Relaxed surfaces of Hf5ZrN4 (C2/m)

Miller indices refer to the conventional cell with roughly a = 13.8 Å, b = 3.2 Å, c = 6.5 Å, beta = 104.0°. A slab's termination, or an adsorbate's site, needn't be the most stable one. Unless it was free, the lattice is the bulk crystal's, which may come from another functional.

A (11-2) slab (20 Hf, 16 N and 4 Zr atoms), relaxed in r2SCAN:
40
Lattice="7.0771 0 0 2.9793 8.6496 0 0 0 21.9589" pbc="T T F"
N 1.51 4.298 7.449
N 4.371 5.812 7.392
N 7.026 0.084 7.521
N 7.154 7.28 7.486
Hf 4.945 0.665 7.647
Hf 3.619 3.769 7.563
Hf 6.493 5.139 7.617
Hf 5.012 7.856 7.649
Hf 7.824 2.22 7.701
Zr 9.292 6.47 7.671
N 4.939 0.707 9.793
N 7.767 2.172 9.798
Hf 4.392 5.762 9.81
N 2.248 6.474 9.849
Hf 7.184 7.184 9.822
N 5.072 7.953 9.778
Hf 2.836 1.413 9.915
Hf 5.587 2.907 9.879
Hf 1.504 4.323 9.866
Zr 10.031 8.633 9.904
Hf 4.945 0.722 12.044
Zr 7.807 2.153 12.055
Hf 3.577 3.602 12.137
N 8.512 4.312 12.11
Hf 6.368 5.024 12.149
Hf 9.257 6.462 12.093
Hf 5.173 7.879 12.08
N 2.842 1.429 12.166
N 5.688 2.832 12.181
N 2.993 8.613 12.161
Hf 2.836 1.471 14.312
Hf 5.748 2.929 14.31
Zr 8.546 4.315 14.288
Hf 4.267 5.646 14.342
Hf 10.014 8.566 14.258
N 0.755 2.052 14.438
Hf 7.141 7.016 14.395
N 3.606 3.506 14.473
N 9.251 6.487 14.51
N 6.39 4.973 14.567

A (11-2) slab with O added as an adsorbate (20 Hf, 16 N, 1 O and 4 Zr atoms), relaxed in r2SCAN with the first 20 atoms held:
41
Lattice="7.0771 0 0 2.9793 8.6496 0 0 0 21.9589" pbc="T T F"
N 4.371 5.812 6.142
N 1.51 4.298 6.199
N 7.154 7.28 6.236
N 7.026 0.084 6.271
Hf 3.619 3.769 6.313
Hf 4.945 0.665 6.397
Hf 6.493 5.139 6.367
Zr 9.292 6.47 6.421
Hf 5.012 7.856 6.399
Hf 7.824 2.22 6.451
N 4.939 0.707 8.543
N 7.767 2.172 8.548
N 5.072 7.953 8.528
Hf 5.587 2.907 8.629
Hf 1.504 4.323 8.616
Hf 4.392 5.762 8.56
N 2.248 6.474 8.599
Hf 7.184 7.184 8.572
Hf 2.836 1.413 8.665
Zr 10.031 8.633 8.654
Hf 4.937 0.725 10.784
Zr 7.802 2.185 10.793
Hf 9.27 6.442 10.835
Hf 5.134 7.874 10.808
N 2.826 1.416 10.944
N 5.696 2.833 10.934
Hf 3.591 3.604 10.882
N 8.527 4.311 10.86
Hf 6.378 5.04 10.886
N 2.982 8.635 10.925
Zr 8.565 4.338 13.035
Hf 4.289 5.687 13.048
Hf 2.976 8.557 13.004
Hf 2.814 1.47 13.05
Hf 5.741 2.955 13.054
Hf 7.14 7.025 13.105
N 0.743 2.075 13.18
N 3.609 3.513 13.24
N 6.403 4.991 13.307
N 9.253 6.513 13.266
O 5.038 7.97 13.264

A (11-2) slab with O added as an adsorbate (20 Hf, 16 N, 1 O and 4 Zr atoms), relaxed in r2SCAN with the first 20 atoms held:
41
Lattice="7.0771 0 0 2.9793 8.6496 0 0 0 21.9589" pbc="T T F"
N 4.371 5.812 6.142
N 1.51 4.298 6.199
N 7.154 7.28 6.236
N 7.026 0.084 6.271
Hf 3.619 3.769 6.313
Hf 4.945 0.665 6.397
Hf 6.493 5.139 6.367
Zr 9.292 6.47 6.421
Hf 5.012 7.856 6.399
Hf 7.824 2.22 6.451
N 4.939 0.707 8.543
N 7.767 2.172 8.548
N 5.072 7.953 8.528
Hf 5.587 2.907 8.629
Hf 1.504 4.323 8.616
Hf 4.392 5.762 8.56
N 2.248 6.474 8.599
Hf 7.184 7.184 8.572
Hf 2.836 1.413 8.665
Zr 10.031 8.633 8.654
Hf 4.935 0.735 10.805
Zr 7.818 2.162 10.807
Hf 9.277 6.444 10.83
Hf 5.176 7.899 10.835
N 2.835 1.427 10.917
N 5.687 2.832 10.918
Hf 3.57 3.584 10.901
N 8.499 4.326 10.886
Hf 6.344 5.022 10.871
N 2.984 8.612 10.905
Hf 5.747 2.96 13.022
Hf 4.245 5.63 13.046
Hf 10.009 8.59 12.955
Zr 8.547 4.312 13.053
Hf 2.883 1.37 13.165
N 0.746 2.061 13.19
N 3.605 3.496 13.242
N 9.236 6.506 13.22
N 6.39 5.002 13.29
Hf 7.099 7.125 13.266
O 6.485 8.612 14.427
